Relaxed crystal structures

ZrVF6 (Fm-3m), relaxed in PBE:
{"group": "Fm-3m", "cell": {"a": 8.186}, "sites": [["V", "4a", 0, 0, 0], ["Zr", "4b", 0.5, 0.5, 0.5], ["F", "24e", 0.2517, 0, 0]]}

Cs2KVF6 (Fm-3m), relaxed in PBE:
{"group": "Fm-3m", "cell": {"a": 9.201}, "sites": [["Cs", "8c", 0.25, 0.25, 0.25], ["K", "4a", 0, 0, 0], ["V", "4b", 0.5, 0.5, 0.5], ["F", "24e", 0.2859, 0, 0]]}

CsVI3 (P63/mmc), relaxed in PBE:
{"group": "P6_3/mmc", "cell": {"a": 8.335, "c": 6.79}, "sites": [["V", "2a", 0, 0, 0], ["Cs", "2d", "1/3", "2/3", 0.75], ["I", "6h", 0.1581, 0.3162, 0.25]]}

Cs2SrVI6 (P21/c), relaxed in PBE:
{"group": "P2_1/n", "cell": {"a": 8.545, "b": 8.609, "c": 12.192, "beta": 89.83}, "sites": [["V", "2a", 0, 0, 0], ["Sr", "2d", 0, 0, 0.5], ["Cs", "4e", 0.9894, 0.542, 0.2488], ["I", "4e", 0.0518, 0.9993, 0.2337], ["I", "4e", 0.2694, 0.198, 0.973], ["I", "4e", 0.8032, 0.2699, 0.0256]]}

Cs2BaVI6 (P21/c), relaxed in PBE:
{"group": "P2_1/n", "cell": {"a": 8.648, "b": 8.811, "c": 12.383, "beta": 89.54}, "sites": [["V", "2a", 0, 0, 0], ["Ba", "2d", 0, 0, 0.5], ["Cs", "4e", 0.9849, 0.5536, 0.2475], ["I", "4e", 0.064, 0.9936, 0.2278], ["I", "4e", 0.2695, 0.1874, 0.9668], ["I", "4e", 0.8146, 0.269, 0.0329]]}

Cs2PbVI6 (P21/c), relaxed in PBE:
{"group": "P2_1/n", "cell": {"a": 8.491, "b": 8.567, "c": 12.152, "beta": 89.96}, "sites": [["V", "2a", 0, 0, 0], ["Pb", "2d", 0, 0, 0.5], ["Cs", "4e", 0.987, 0.5488, 0.2491], ["I", "4e", 0.0545, 1.0039, 0.2349], ["I", "4e", 0.2737, 0.1954, 0.9716], ["I", "4e", 0.8058, 0.2744, 0.0256]]}

Rb2BaVI6 (P21/c), relaxed in PBE:
{"group": "P2_1/n", "cell": {"a": 8.438, "b": 8.78, "c": 12.162, "beta": 89.05}, "sites": [["V", "2a", 0, 0, 0], ["Ba", "2d", 0, 0, 0.5], ["Rb", "4e", 0.9753, 0.5743, 0.2444], ["I", "4e", 0.0953, 0.9809, 0.2258], ["I", "4e", 0.2793, 0.1783, 0.9514], ["I", "4e", 0.8266, 0.2769, 0.0493]]}

Cs2BaVBr6 (P21/c), relaxed in PBE:
{"group": "P2_1/n", "cell": {"a": 8.149, "b": 8.167, "c": 11.569, "beta": 89.63}, "sites": [["V", "2a", 0, 0, 0], ["Ba", "2d", 0, 0, 0.5], ["Cs", "4e", 0.993, 0.5315, 0.2484], ["Br", "4e", 0.0484, 0.9954, 0.2276], ["Br", "4e", 0.2579, 0.1975, 0.9747], ["Br", "4e", 0.8042, 0.2593, 0.0255]]}

CsBaBr3 (Cmcm), relaxed in PBE:
{"group": "Cmcm", "cell": {"a": 4.813, "b": 15.915, "c": 11.843}, "sites": [["Ba", "4a", 0, 0, 0], ["Cs", "4c", 0, 0.2537, 0.25], ["Br", "4c", 0, 0.9237, 0.25], ["Br", "8f", 0, 0.6314, 0.444]]}

Cs2BaVI6 (P31c), relaxed in PBE:
{"group": "P31c", "cell": {"a": 8.953, "c": 14.849}, "sites": [["Cs", "2a", 0, 0, 0], ["Cs", "2b", "1/3", "2/3", 0.2294], ["Ba", "2b", "1/3", "2/3", 0.8397], ["V", "2b", "1/3", "2/3", 0.5659], ["I", "6c", 0.0421, 0.4473, 0.4516], ["I", "6c", 0.1162, 0.7467, 0.6751]]}
